Relaxed point defects in SSe3Zn4 (P-43m)

Each is one defect in a periodic cell, named by the atoms that it adds and removes. Nearby atoms may have rearranged, and its site needn't be the most stable one. Unless it was free, the lattice is the bulk crystal's, which may come from another functional.

One S vacancy (S5Se18Zn24, charge +2), relaxed in r2SCAN:
47
Lattice="-5.5967 -5.5967 5.5967 -5.5967 5.5967 5.5967 -5.5967 0 -11.1933" pbc="T T T"
Zn -6.914 1.319 -6.921
Se -8.357 -2.769 -5.645
S -5.578 -0.015 -5.598
Se -8.356 2.768 -5.563
Zn -12.513 -1.326 -4.268
Zn -4.247 1.367 -4.262
Zn -6.926 -1.342 -4.228
Zn -9.817 1.321 -4.235
Zn -9.416 -3.825 -3.828
Zn -12.952 3.832 -3.833
Se -11.227 -2.765 -2.765
Se -13.948 0.048 -2.821
Se -8.394 -0.017 -2.802
Se -2.824 -0.038 -2.831
Se -11.145 2.768 -2.774
Zn -4.285 -1.349 -1.367
Zn -6.98 1.38 -1.389
Zn -9.82 -1.336 -1.325
Zn -12.482 1.322 -1.309
Zn -9.826 4.238 -1.322
Se -8.393 -2.805 -0.002
S -11.163 -0.002 0.039
S -5.623 0.001 -0.043
Se -8.392 2.793 0
Zn -6.967 -1.335 1.319
Zn -4.3 1.321 1.305
Zn -6.954 4.24 1.318
Zn -12.504 -1.349 1.362
Zn -9.808 1.378 1.386
Se -11.182 -2.806 2.794
Se -5.558 -2.765 2.756
Se -13.961 -0.036 2.826
Se -8.392 -0.016 2.796
Se -2.832 0.048 2.817
Se -11.2 2.79 2.797
Se -5.636 2.766 2.768
Zn -7.367 -3.825 3.823
Zn -9.856 -1.344 4.224
Zn -6.968 1.321 4.229
Zn -4.271 -1.327 4.262
Zn -12.538 1.368 4.259
Se -8.426 -2.77 5.64
S -11.202 -0.013 5.592
S -5.593 0.02 5.593
Se -8.428 2.769 5.556
Zn -9.867 1.319 6.918
Zn -9.421 -1.77 9.419

One S vacancy (S5Se18Zn24, charge -2), relaxed in r2SCAN:
47
Lattice="-5.5967 -5.5967 5.5967 -5.5967 5.5967 5.5967 -5.5967 0 -11.1933" pbc="T T T"
Zn -6.926 1.356 -7.082
S -5.569 -0.01 -5.652
Se -8.308 2.772 -5.651
Se -8.335 -2.797 -5.641
S -11.188 0.008 -5.598
Zn -9.747 -4.743 -4.769
Zn -6.957 -1.34 -4.282
Zn -9.829 1.441 -4.27
Zn -4.238 1.35 -4.261
Zn -12.509 -1.421 -4.239
Se -11.069 -2.975 -3.002
Se -11.233 3 -3.015
Se -13.895 -0.014 -2.816
Se -8.402 0.018 -2.82
Se -2.863 0.003 -2.795
Se -5.571 2.787 -2.775
Zn -9.862 -1.448 -1.475
Zn -12.487 1.493 -1.525
Zn -9.806 4.216 -1.451
Zn -4.26 -1.385 -1.353
Zn -6.944 1.325 -1.326
Zn -15.31 -0.874 -0.897
S -11.181 -0.008 -0.096
Se -8.393 -2.779 0
Se -8.392 2.79 -0.001
S -5.601 -0.009 0.09
Zn -1.475 -0.855 0.876
Zn -12.522 -1.385 1.345
Zn -9.841 1.324 1.324
Zn -6.977 4.22 1.447
Zn -6.922 -1.447 1.474
Zn -4.287 1.488 1.52
Se -13.925 0.001 2.784
Se -8.38 0.022 2.818
Se -2.88 -0.019 2.812
Se -11.212 2.784 2.774
Se -5.714 -2.982 3
Se -5.549 2.996 3.006
Zn -4.277 -1.421 4.234
Zn -9.828 -1.334 4.28
Zn -12.555 1.351 4.255
Zn -6.953 1.443 4.273
Zn -7.043 -4.724 4.749
Se -8.451 -2.791 5.635
S -11.217 -0.004 5.647
Se -8.476 2.776 5.648
Zn -9.854 1.353 7.08

One S vacancy (S5Se18Zn24, charge +1, atomic moments summing to 0.3 μB), relaxed in r2SCAN:
47
Lattice="-5.5967 -5.5967 5.5967 -5.5967 5.5967 5.5967 -5.5967 0 -11.1933" pbc="T T T"
Zn -7.119 -1.519 -9.667
Zn -6.931 1.349 -6.929
Se -8.379 -2.787 -5.627
S -5.584 -0.011 -5.593
Se -8.376 2.799 -5.576
Zn -6.945 -1.359 -4.224
Zn -12.534 -1.347 -4.25
Zn -9.819 1.344 -4.242
Zn -4.231 1.363 -4.242
Zn -9.689 -4.09 -4.1
Se -11.21 -2.788 -2.786
Se -13.972 0.037 -2.815
Se -8.396 -0.007 -2.803
Se -2.802 -0.02 -2.806
Se -11.157 2.794 -2.793
Se -5.589 2.788 -2.802
Zn -4.267 -1.35 -1.371
Zn -6.969 1.368 -1.378
Zn -9.816 -1.358 -1.346
Zn -12.513 1.349 -1.341
Zn -9.818 4.24 -1.337
Se -8.392 -2.81 -0.003
S -11.172 -0.001 0.011
S -5.611 -0.003 -0.015
Se -8.394 2.788 -0.002
Zn -6.97 -1.36 1.345
Zn -4.267 1.351 1.333
Zn -6.968 4.24 1.332
Zn -12.515 -1.351 1.365
Zn -9.819 1.37 1.377
Se -5.575 -2.791 2.784
Se -13.981 -0.02 2.799
Se -8.392 -0.008 2.798
Se -2.809 0.037 2.806
Se -11.197 2.79 2.799
Se -5.627 2.792 2.784
Zn -7.081 -4.109 4.105
Zn -9.842 -1.362 4.221
Zn -4.248 -1.345 4.238
Zn -6.965 1.343 4.233
Zn -12.553 1.362 4.239
Se -8.402 -2.79 5.615
S -11.199 -0.01 5.589
S -5.592 0.006 5.591
Se -8.407 2.797 5.568
Zn -9.853 1.35 6.926
Zn -9.671 -1.513 9.662

One S vacancy (S5Se18Zn24, charge -3, atomic moments summing to 0.5 μB), relaxed in r2SCAN:
47
Lattice="-5.5967 -5.5967 5.5967 -5.5967 5.5967 5.5967 -5.5967 0 -11.1933" pbc="T T T"
Zn -6.996 1.395 -7.037
S -5.614 -0.014 -5.654
Se -8.396 2.844 -5.664
Se -8.423 -2.871 -5.572
Zn -10.016 -4.889 -4.635
Zn -12.512 -1.429 -4.251
Zn -7.001 -1.379 -4.306
Zn -4.257 1.337 -4.28
Zn -9.84 1.451 -4.27
Se -11.102 -2.934 -2.922
Se -11.237 2.941 -2.927
Se -5.61 -2.798 -2.808
Se -13.892 -0.014 -2.845
Se -8.409 0.016 -2.829
Se -2.852 -0.001 -2.837
Zn -12.542 1.468 -1.459
Zn -9.882 -1.409 -1.444
Zn -4.211 -1.38 -1.351
Zn -6.939 1.325 -1.363
Zn -9.815 4.212 -1.423
Zn -15.516 -0.741 -1.028
Se -8.395 -2.772 -0.002
S -11.194 0.004 -0.043
S -5.588 0 0.044
Se -8.388 2.766 -0.004
Zn -1.252 -0.718 1.019
Zn -12.576 -1.378 1.348
Zn -6.906 -1.414 1.444
Zn -9.837 1.329 1.358
Zn -6.962 4.214 1.415
Zn -4.237 1.469 1.454
Se -11.173 -2.798 2.801
Se -13.938 0.005 2.824
Se -8.373 0.017 2.829
Se -2.888 -0.016 2.837
Se -5.68 -2.941 2.921
Se -5.544 2.941 2.922
Zn -4.262 -1.434 4.248
Zn -9.792 -1.374 4.302
Zn -12.535 1.341 4.272
Zn -6.945 1.453 4.272
Zn -6.799 -4.867 4.62
Se -8.362 -2.855 5.568
S -11.172 -0.003 5.646
S -5.59 0.004 5.591
Se -8.383 2.855 5.663
Zn -9.785 1.399 7.03

One Se vacancy (S6Se17Zn24, charge +2), relaxed in r2SCAN:
47
Lattice="-5.5967 -5.5967 5.5967 -5.5967 5.5967 5.5967 -5.5967 0 -11.1933" pbc="T T T"
Zn -7.24 1.039 -6.628
Se -8.402 -2.762 -5.6
S -5.572 -0.045 -5.553
Se -8.387 2.834 -5.597
Zn -9.546 -4.558 -4.567
Zn -6.926 -1.414 -4.167
Zn -9.847 1.402 -4.215
Zn -4.25 1.37 -4.184
Se -5.571 -2.793 -2.756
Se -13.977 0.001 -2.774
Se -8.409 -0.001 -2.821
Se -2.799 0.004 -2.799
Se -11.19 2.816 -2.799
Se -5.603 2.792 -2.774
Zn -12.536 1.404 -1.382
Zn -9.826 4.203 -1.357
Zn -4.216 -1.339 -1.339
Zn -6.96 1.367 -1.345
Zn -9.554 -1.032 -1.023
Se -8.411 -2.828 0.005
S -11.235 0.045 0.048
S -5.602 -0.004 -0.001
Se -8.4 2.794 0.003
Zn -6.977 4.26 1.339
Zn -12.535 -1.375 1.419
Zn -6.95 -1.36 1.366
Zn -9.81 1.398 1.412
Zn -4.276 1.379 1.355
Se -5.589 -2.807 2.771
Se -14 0.016 2.831
Se -8.394 -0.014 2.798
Se -2.786 0.017 2.764
Se -5.622 2.803 2.755
Zn -6.942 -4.229 4.184
Zn -9.84 -1.361 4.228
Zn -4.256 -1.375 4.171
Zn -12.512 1.378 4.242
Zn -6.977 1.398 4.186
Zn -4.268 4.182 4.166
S -5.552 0.043 5.548
Se -8.377 -2.829 5.588
S -11.187 -0.005 5.594
Se -8.388 2.794 5.594
S -5.618 5.552 5.552
Zn -7.235 -1.03 6.619
Zn -9.829 1.365 6.941
Zn -6.959 4.202 6.955

One Se vacancy (S6Se17Zn24, charge -2), relaxed in r2SCAN:
47
Lattice="-5.5967 -5.5967 5.5967 -5.5967 5.5967 5.5967 -5.5967 0 -11.1933" pbc="T T T"
Zn -6.922 -1.288 -9.817
Se -8.173 0.23 -8.368
Zn -9.637 -1.218 -7.017
Zn -6.443 1.934 -6.882
Se -8.36 -2.791 -5.655
S -5.619 0.012 -5.535
Se -8.426 2.8 -5.545
Zn -10.322 -3.69 -4.309
Zn -11.998 -1.923 -4.287
Zn -7.022 -1.34 -4.214
Zn -9.825 1.304 -4.217
Zn -4.252 1.374 -4.204
Se -13.795 -0.198 -2.89
Se -5.612 -2.8 -2.771
Se -2.798 -0.014 -2.8
Se -11.192 2.794 -2.801
Se -5.721 2.807 -2.81
Se -8.596 -0.195 -2.71
Zn -15.366 -1.345 -1.383
Zn -12.566 1.306 -1.387
Zn -7.072 1.255 -1.415
Zn -9.876 4.311 -1.372
Zn -7.03 -4.237 -1.341
Zn -10.387 -1.876 -1.301
Zn -4.222 -1.387 -1.341
S -5.593 -0.006 -0.002
Se -8.426 2.795 -0.038
Se -8.395 -2.788 0.058
S -11.249 0.001 0.064
Zn -4.165 1.355 1.339
Zn -6.97 4.209 1.339
Zn -6.907 -1.4 1.388
Zn -12.747 -1.22 1.416
Zn -9.859 1.36 1.357
Se -5.468 -2.793 2.809
Se -8.391 -0.004 2.798
Se -14.214 0.227 2.769
Se -5.582 2.792 2.768
Zn -6.937 -4.227 4.204
Zn -9.876 -1.396 4.21
Zn -6.921 1.354 4.247
Se -8.396 -2.795 5.534
S -5.541 -0.017 5.536
S -11.198 -0.006 5.594
Se -8.362 2.793 5.63
Zn -9.719 1.253 7.006
S -11.174 0 11.129

One Se vacancy (S6Se17Zn24, charge +1, atomic moments summing to 0.4 μB), relaxed in r2SCAN:
47
Lattice="-5.5967 -5.5967 5.5967 -5.5967 5.5967 5.5967 -5.5967 0 -11.1933" pbc="T T T"
Se -8.366 0.029 -8.422
Zn -7.087 1.215 -6.788
Se -8.409 -2.761 -5.603
S -11.164 0.013 -5.606
S -5.577 -0.012 -5.58
Se -8.378 2.835 -5.596
Zn -9.727 -4.352 -4.393
Zn -6.948 -1.375 -4.199
Zn -12.505 -1.32 -4.241
Zn -9.821 1.378 -4.233
Zn -4.239 1.389 -4.21
Zn -12.548 4.213 -4.238
Se -5.59 -2.796 -2.782
Se -13.963 -0.017 -2.798
Se -8.418 -0.012 -2.806
Se -2.799 0.019 -2.8
Se -11.191 2.797 -2.8
Se -5.602 2.808 -2.774
Zn -4.221 -1.349 -1.355
Zn -12.565 1.376 -1.369
Zn -6.972 1.358 -1.351
Zn -9.832 4.214 -1.362
Zn -9.857 -1.301 -1.344
Se -8.451 -2.791 -0.039
S -11.219 0.014 0.007
S -5.596 0 -0.003
Se -8.403 2.797 0.002
Zn -6.974 -1.365 1.336
Zn -4.24 1.386 1.344
Zn -12.545 -1.34 1.404
Zn -9.821 1.367 1.381
Zn -6.97 4.249 1.355
Se -5.587 -2.793 2.773
Se -14.025 0.035 2.816
Se -8.394 -0.016 2.797
Se -5.604 2.8 2.781
Zn -6.955 -4.209 4.21
Zn -4.245 -1.341 4.193
Zn -12.55 1.383 4.248
Zn -6.967 1.365 4.217
Zn -4.244 4.224 4.195
Zn -9.812 -1.365 4.263
Se -8.336 -2.791 5.635
S -11.194 0.001 5.597
Se -8.385 2.796 5.593
S -5.614 5.587 5.576
Zn -9.814 1.356 6.948

One Se vacancy (S6Se17Zn24, charge -1, atomic moments summing to 0.6 μB), relaxed in r2SCAN:
47
Lattice="-5.5967 -5.5967 5.5967 -5.5967 5.5967 5.5967 -5.5967 0 -11.1933" pbc="T T T"
Zn -6.932 -1.301 -9.821
Se -8.197 0.198 -8.357
Zn -9.688 -1.25 -7.019
Zn -6.548 1.834 -7.013
S -11.168 -5.554 -5.608
Se -8.401 -2.788 -5.625
S -11.145 -0.058 -5.603
S -5.624 0.053 -5.592
Se -8.387 2.804 -5.575
Zn -10.239 -3.774 -4.191
Zn -7.012 -1.321 -4.237
Zn -9.815 1.317 -4.223
Zn -4.255 1.374 -4.209
Zn -12.087 -1.814 -4.147
Se -13.818 -0.168 -2.873
Se -5.616 -2.805 -2.804
Se -2.798 0.002 -2.799
Se -11.192 2.799 -2.8
Se -5.691 2.8 -2.785
Se -8.569 -0.169 -2.726
Zn -10.29 -1.802 -1.428
Zn -4.23 -1.388 -1.362
Zn -15.375 -1.328 -1.365
Zn -12.571 1.317 -1.376
Zn -7.054 1.271 -1.386
Zn -9.862 4.298 -1.371
Se -8.436 -2.787 0.012
S -11.241 -0.05 0.011
S -5.588 -0.007 0.001
Se -8.423 2.798 -0.025
Zn -9.859 1.34 1.334
Zn -6.936 -1.386 1.37
Zn -12.7 -1.253 1.421
Zn -4.173 1.363 1.351
Zn -6.964 4.209 1.359
Se -5.497 -2.799 2.784
Se -8.394 -0.001 2.796
Se -14.187 0.195 2.759
Se -5.579 2.789 2.8
Zn -6.936 -4.224 4.207
Zn -9.846 -1.388 4.227
Zn -12.615 1.361 4.245
Zn -6.929 1.334 4.265
Se -8.344 -2.787 5.587
S -11.2 -0.01 5.592
Se -8.367 2.796 5.619
Zn -9.736 1.269 6.981

One Se vacancy (S6Se17Zn24, charge -3, atomic moments summing to 0.5 μB), relaxed in r2SCAN:
47
Lattice="-5.5967 -5.5967 5.5967 -5.5967 5.5967 5.5967 -5.5967 0 -11.1933" pbc="T T T"
Zn -6.933 -1.278 -9.811
Se -8.252 0.179 -8.356
Zn -9.701 -1.239 -6.959
Se -8.315 -2.78 -5.664
S -11.172 -5.56 -5.598
S -11.188 -0.051 -5.588
S -5.626 0.058 -5.612
Se -8.468 2.812 -5.537
Zn -6.974 -1.299 -4.271
Zn -4.254 1.362 -4.263
Zn -9.841 1.297 -4.217
Zn -10.174 -3.554 -4.116
Zn -12.127 -2.092 -3.995
Se -13.847 -0.17 -2.858
Se -5.606 -2.792 -2.79
Se -2.801 -0.004 -2.8
Se -11.19 2.805 -2.801
Se -5.692 2.796 -2.835
Se -8.54 -0.176 -2.741
Zn -12.215 -3.5 -1.534
Zn -10.258 -2.029 -1.53
Zn -12.543 1.303 -1.386
Zn -7.061 1.271 -1.438
Zn -9.863 4.325 -1.378
Zn -4.222 -1.388 -1.347
Zn -15.407 -1.307 -1.334
S -11.198 -0.033 0
S -5.604 -0.008 -0.005
Se -8.418 2.797 -0.039
Se -8.358 -2.797 0.053
Zn -9.877 1.348 1.328
Zn -4.185 1.348 1.342
Zn -6.971 4.21 1.348
Zn -6.915 -1.398 1.405
Zn -12.687 -1.241 1.362
Se -5.498 -2.801 2.833
Se -8.396 0.015 2.795
Se -14.135 0.183 2.76
Se -5.588 2.797 2.785
Zn -9.866 -1.403 4.197
Zn -6.942 -4.234 4.259
Zn -6.904 1.332 4.271
Zn -12.6 1.35 4.253
Se -8.421 -2.796 5.551
S -11.184 -0.011 5.598
Se -8.367 2.791 5.629
Zn -9.73 1.272 7.031

One Zn vacancy (S6Se18Zn23, charge -2), relaxed in r2SCAN:
47
Lattice="-5.5967 -5.5967 5.5967 -5.5967 5.5967 5.5967 -5.5967 0 -11.1933" pbc="T T T"
Se -8.379 -0.002 -8.396
Zn -6.899 1.451 -7.03
Zn -9.738 -1.404 -6.902
Zn -9.868 4.264 -6.917
S -11.178 -0.008 -5.592
S -5.588 0.008 -5.622
Se -8.381 2.798 -5.602
Se -8.46 -2.856 -5.501
Zn -7 -1.376 -4.332
Zn -4.244 1.369 -4.267
Zn -9.817 1.376 -4.229
Zn -12.485 -1.401 -4.147
Se -11.088 -2.856 -2.871
Se -5.614 -2.792 -2.807
Se -13.982 -0.006 -2.786
Se -8.39 -0.003 -2.793
Se -2.807 0.005 -2.817
Se -11.192 2.8 -2.797
Zn -9.923 -1.383 -1.399
Zn -4.239 -1.381 -1.382
Zn -6.963 1.36 -1.378
Zn -9.769 4.295 -1.437
Zn -12.616 1.453 -1.309
Se -8.386 -2.788 -0.012
S -11.214 0.007 0.007
S -5.593 -0.011 -0.003
Se -8.404 2.788 -0.01
Zn -6.951 -1.386 1.375
Zn -12.625 -1.302 1.429
Zn -4.205 1.347 1.358
Zn -9.86 1.361 1.358
Zn -6.963 4.212 1.363
Se -14.056 0.089 2.733
Se -11.188 -2.79 2.798
Se -5.585 -2.799 2.816
Se -8.392 0.006 2.801
Se -5.586 2.776 2.789
Zn -12.602 1.294 4.184
Zn -6.913 -4.299 4.27
Zn -9.813 -1.378 4.255
Zn -6.941 1.354 4.258
Se -8.366 -2.804 5.603
S -11.192 -0.014 5.605
Se -8.407 2.784 5.599
S -5.599 5.577 5.587
Zn -6.913 4.266 6.913
Zn -9.827 1.346 6.984

One interstitial S atom (S7Se18Zn24, charge -2), relaxed in r2SCAN:
49
Lattice="-5.5967 -5.5967 5.5967 -5.5967 5.5967 5.5967 -5.5967 0 -11.1933" pbc="T T T"
Zn -6.92 1.268 -7.02
Se -8.392 -2.471 -5.601
S -5.556 0.009 -5.579
Se -8.387 2.475 -5.603
Zn -9.745 -4.291 -4.298
Zn -6.94 -1.247 -4.212
Zn -9.859 1.274 -4.183
Se -2.859 0.007 -2.878
Se -11.155 -2.838 -2.836
Se -11.227 2.759 -2.769
Se -8.359 0.013 -2.726
Zn -9.766 -1.418 -1.373
Zn -4.275 -1.342 -1.42
Zn -15.314 -1.3 -1.313
Zn -12.637 1.308 -1.306
Zn -6.945 1.406 -1.347
Zn -9.856 4.152 -1.265
S -13.993 0.019 -0.009
S -10.903 -0.018 0.016
S -5.596 0.01 -0.003
S -0.285 -0.021 -0.024
Se -8.335 -2.769 0.06
Se -8.343 2.783 0.074
Zn -9.859 -4.168 1.333
Zn -12.656 -1.292 1.289
Zn -4.246 1.404 1.344
Zn -6.917 -1.341 1.416
Zn -9.738 1.336 1.413
Zn -6.929 4.245 1.383
Se -2.832 0.011 2.72
Se -11.235 -2.751 2.766
Se -5.577 -2.821 2.813
Se -11.215 2.778 2.78
Se -5.555 2.842 2.827
Se -8.335 0.006 2.874
Se -14.008 -0.028 3.109
Zn -7.052 -4.263 4.183
Zn -9.862 -1.352 4.214
Zn -4.253 -1.251 4.204
Zn -12.551 1.369 4.315
Zn -6.932 1.425 4.264
Se -8.446 -2.815 5.52
Se -8.456 2.825 5.535
S -11.195 -0.013 5.595
S -5.63 0.009 5.574
Zn -6.929 -1.445 6.857
Zn -9.843 1.369 6.878
Zn -7.021 4.179 6.962
Se -8.375 -0.025 8.071

One interstitial S atom (S7Se18Zn24, charge -1, atomic moments summing to 0.7 μB), relaxed in r2SCAN:
49
Lattice="-5.5967 -5.5967 5.5967 -5.5967 5.5967 5.5967 -5.5967 0 -11.1933" pbc="T T T"
Zn -6.937 1.344 -7.003
Se -8.391 -2.658 -5.601
S -11.166 0.007 -5.617
S -5.617 0.008 -5.586
Se -8.395 2.664 -5.602
Zn -4.277 1.41 -4.272
Zn -9.833 -4.367 -4.21
Zn -6.932 -1.338 -4.215
Zn -9.849 1.344 -4.197
Se -2.865 0.002 -2.884
Se -11.163 -2.813 -2.83
Se -8.357 0.012 -2.798
Se -11.22 2.782 -2.776
Zn -9.736 -1.401 -1.393
Zn -4.259 -1.338 -1.402
Zn -12.549 1.23 -1.391
Zn -6.949 1.388 -1.371
Zn -9.871 4.162 -1.249
Se -8.352 -2.777 0.049
S -13.992 0.027 -0.003
S -10.896 -0.009 0.006
S -5.595 0.015 -0.004
S -0.297 -0.011 -0.011
Se -8.347 2.778 0.054
Zn -1.456 -1.403 1.389
Zn -6.931 -1.339 1.395
Zn -12.566 -1.228 1.365
Zn -9.72 1.344 1.425
Zn -4.242 1.387 1.367
Zn -6.937 4.246 1.374
Se -11.218 -2.757 2.773
Se -5.594 -2.828 2.794
Se -2.833 0.012 2.793
Se -11.195 2.77 2.796
Se -5.569 2.838 2.82
Se -8.326 0.001 2.876
Se -14.009 -0.027 3.112
Zn -7.069 -4.253 4.168
Zn -9.85 -1.352 4.219
Zn -4.256 -1.342 4.208
Zn -12.54 1.378 4.321
Zn -6.916 1.408 4.268
Se -8.441 -2.82 5.54
Se -8.438 2.82 5.542
S -11.193 -0.015 5.593
Zn -6.916 -1.431 6.836
Zn -9.848 1.378 6.866
Se -8.374 -0.024 8.074
Zn -9.819 -1.226 9.819

One interstitial Se atom (S6Se19Zn24, charge -2), loosely relaxed in r2SCAN:
49
Lattice="-5.5967 -5.5967 5.5967 -5.5967 5.5967 5.5967 -5.5967 0 -11.1933" pbc="T T T"
Zn -6.923 1.245 -7.022
Se -8.392 -2.437 -5.599
S -5.55 0.009 -5.577
Se -8.385 2.435 -5.604
Zn -9.797 -4.247 -4.256
Zn -6.935 -1.234 -4.207
Zn -9.855 1.255 -4.184
Se -2.866 -0.002 -2.891
Se -11.181 -2.817 -2.821
Se -11.201 2.781 -2.787
Se -8.356 0.012 -2.717
Zn -9.755 -1.416 -1.362
Zn -15.357 -1.344 -1.361
Zn -4.282 -1.342 -1.43
Zn -12.586 1.356 -1.346
Zn -6.948 1.394 -1.332
Zn -9.837 4.152 -1.241
Se -13.992 0.016 -0.007
S -10.866 -0.016 0.037
S -5.595 0.001 -0.002
S -0.327 -0.011 -0.04
Se -8.327 -2.764 0.069
Se -8.332 2.777 0.086
Zn -9.849 -4.172 1.323
Zn -12.614 -1.346 1.339
Zn -4.243 1.396 1.332
Zn -6.91 -1.34 1.427
Zn -9.718 1.339 1.438
Zn -6.926 4.255 1.377
Se -2.833 0.009 2.707
Se -11.218 -2.772 2.786
Se -5.572 -2.819 2.816
Se -11.218 2.778 2.776
Se -5.571 2.822 2.812
Se -8.327 -0.003 2.887
Se -14.005 -0.024 3.145
Zn -7.073 -4.258 4.157
Zn -9.863 -1.34 4.222
Zn -4.251 -1.238 4.199
Zn -12.549 1.378 4.321
Zn -6.94 1.419 4.275
Se -8.456 -2.818 5.51
Se -8.465 2.828 5.523
S -11.198 -0.009 5.593
S -5.632 0.009 5.571
Zn -6.946 -1.441 6.832
Zn -9.852 1.379 6.864
Zn -7.034 4.18 6.945
Se -8.384 -0.019 8.035

One interstitial Se atom (S6Se19Zn24, charge -1, atomic moments summing to 0.7 μB), loosely relaxed in r2SCAN:
49
Lattice="-5.5967 -5.5967 5.5967 -5.5967 5.5967 5.5967 -5.5967 0 -11.1933" pbc="T T T"
Zn -6.939 1.337 -6.998
Se -8.391 -2.623 -5.601
S -5.615 0.011 -5.581
Se -8.395 2.64 -5.6
Zn -4.266 1.404 -4.281
Zn -9.885 -4.332 -4.163
Zn -6.929 -1.332 -4.211
Zn -9.848 1.334 -4.201
Se -2.869 -0.006 -2.894
Se -11.186 -2.785 -2.814
Se -8.355 0.012 -2.794
Se -11.197 2.814 -2.793
Zn -9.714 -1.402 -1.378
Zn -4.268 -1.337 -1.415
Zn -12.496 1.268 -1.437
Zn -6.956 1.375 -1.355
Zn -9.858 4.167 -1.216
Se -13.994 0.031 -0.005
S -10.86 -0.012 0.019
S -5.596 0.004 -0.002
S -0.334 -0.01 -0.025
Se -8.339 -2.775 0.063
Se -8.341 2.769 0.065
Zn -1.48 -1.402 1.371
Zn -12.525 -1.257 1.423
Zn -6.924 -1.339 1.409
Zn -9.707 1.343 1.443
Zn -4.234 1.375 1.35
Zn -6.941 4.249 1.366
Se -11.202 -2.782 2.793
Se -5.589 -2.831 2.796
Se -2.833 0.014 2.786
Se -11.198 2.767 2.795
Se -5.588 2.812 2.797
Se -8.322 -0.005 2.887
Se -14.007 -0.018 3.152
Zn -7.083 -4.253 4.15
Zn -9.847 -1.348 4.225
Zn -4.256 -1.333 4.201
Zn -12.528 1.385 4.339
Zn -6.926 1.402 4.279
Se -8.445 -2.826 5.528
Se -8.451 2.82 5.527
S -11.192 -0.022 5.593
S -5.571 0.008 5.57
Zn -6.927 -1.426 6.807
Zn -9.858 1.384 6.85
Se -8.375 -0.015 8.037
Zn -9.864 -1.256 9.759

One interstitial Zn atom (S6Se18Zn25, charge +2), relaxed in r2SCAN:
49
Lattice="-5.5967 -5.5967 5.5967 -5.5967 5.5967 5.5967 -5.5967 0 -11.1933" pbc="T T T"
Zn -6.998 1.348 -6.996
Se -8.414 -2.808 -5.633
S -5.606 0.022 -5.624
Se -8.436 2.763 -5.645
Zn -9.982 -4.255 -4.264
Zn -9.852 1.34 -4.28
Zn -6.969 -1.247 -4.242
Zn -4.233 1.346 -4.233
Se -11.184 2.806 -2.851
Se -11.233 -2.801 -2.811
Se -8.426 0.019 -2.804
Se -2.806 -0.016 -2.82
Se -5.583 2.765 -2.797
Zn -12.59 1.355 -1.554
Zn -9.769 -1.459 -1.459
Zn -6.947 1.339 -1.38
Zn -9.949 4.138 -1.28
Zn -4.138 -1.254 -1.246
Se -8.411 -2.799 0.011
S -11.229 0.009 -0.001
S -5.62 -0.009 0.009
Se -8.366 2.81 -0.041
Zn -12.58 -1.546 1.347
Zn -9.665 1.346 1.346
Zn -6.949 -1.382 1.373
Zn -12.593 1.376 1.37
Zn -4.239 1.368 1.355
Zn -6.946 4.218 1.38
Se -5.605 -2.835 2.787
Se -14.014 -0.033 2.78
Se -8.382 -0.036 2.809
Se -2.806 -0.022 2.771
Se -11.178 2.789 2.785
Se -5.607 2.775 2.79
Zn -4.363 -1.265 4.116
Zn -6.987 -4.237 4.22
Zn -9.838 -1.38 4.231
Zn -6.967 1.363 4.218
Zn -4.271 4.222 4.213
Zn -12.561 1.342 4.348
Se -8.412 -2.819 5.577
S -11.194 -0.034 5.597
S -5.625 -0.016 5.589
Se -8.409 2.769 5.586
S -5.637 5.567 5.561
Zn -6.988 -1.383 6.918
Zn -9.844 1.35 6.94
Zn -6.984 4.22 6.928
Se -8.434 -0.044 8.353

S in place of one Zn atom (S7Se18Zn23, charge +2), relaxed in r2SCAN:
48
Lattice="-5.5967 -5.5967 5.5967 -5.5967 5.5967 5.5967 -5.5967 0 -11.1933" pbc="T T T"
Zn -7.015 1.277 -6.928
S -11.189 0.027 -5.59
S -5.603 0.019 -5.581
Se -8.397 2.814 -5.637
Se -8.356 -2.772 -5.54
Zn -9.819 1.38 -4.234
Zn -4.246 1.402 -4.208
S -9.697 -4.095 -4.127
Zn -6.876 -1.289 -4.122
Se -11.143 -2.761 -2.765
Se -13.972 -0.05 -2.8
Se -8.386 0.038 -2.796
Se -2.844 -0.015 -2.84
Se -11.227 2.811 -2.807
Zn -4.221 -1.355 -1.353
Zn -12.506 1.27 -1.423
Zn -9.716 -1.296 -1.291
Zn -6.932 1.376 -1.346
Zn -9.925 4.21 -1.323
Se -8.379 -2.798 0.028
S -11.166 0.013 -0.005
S -5.597 -0.013 -0.012
Se -8.394 2.834 -0.049
Zn -12.517 -1.381 1.276
Zn -4.244 1.347 1.341
Zn -6.924 -1.354 1.383
Zn -9.783 1.389 1.358
Zn -6.97 4.233 1.358
Se -5.592 -2.839 2.804
Se -11.222 -2.749 2.805
Se -8.389 -0.004 2.783
Se -2.811 -0.043 2.808
Se -13.952 0.05 2.833
Se -11.167 2.788 2.799
Se -5.618 2.758 2.753
Zn -7.005 -4.272 4.183
Zn -9.814 -1.349 4.238
Zn -4.348 -1.327 4.196
Zn -6.975 1.369 4.211
Zn -4.287 4.19 4.168
Zn -12.46 1.436 4.329
S -5.746 5.441 5.449
Se -8.392 -2.832 5.579
S -11.183 -0.021 5.61
Se -8.429 2.752 5.577
Zn -6.997 -1.337 6.848
Zn -7.024 4.191 6.912
Zn -9.819 1.337 6.963
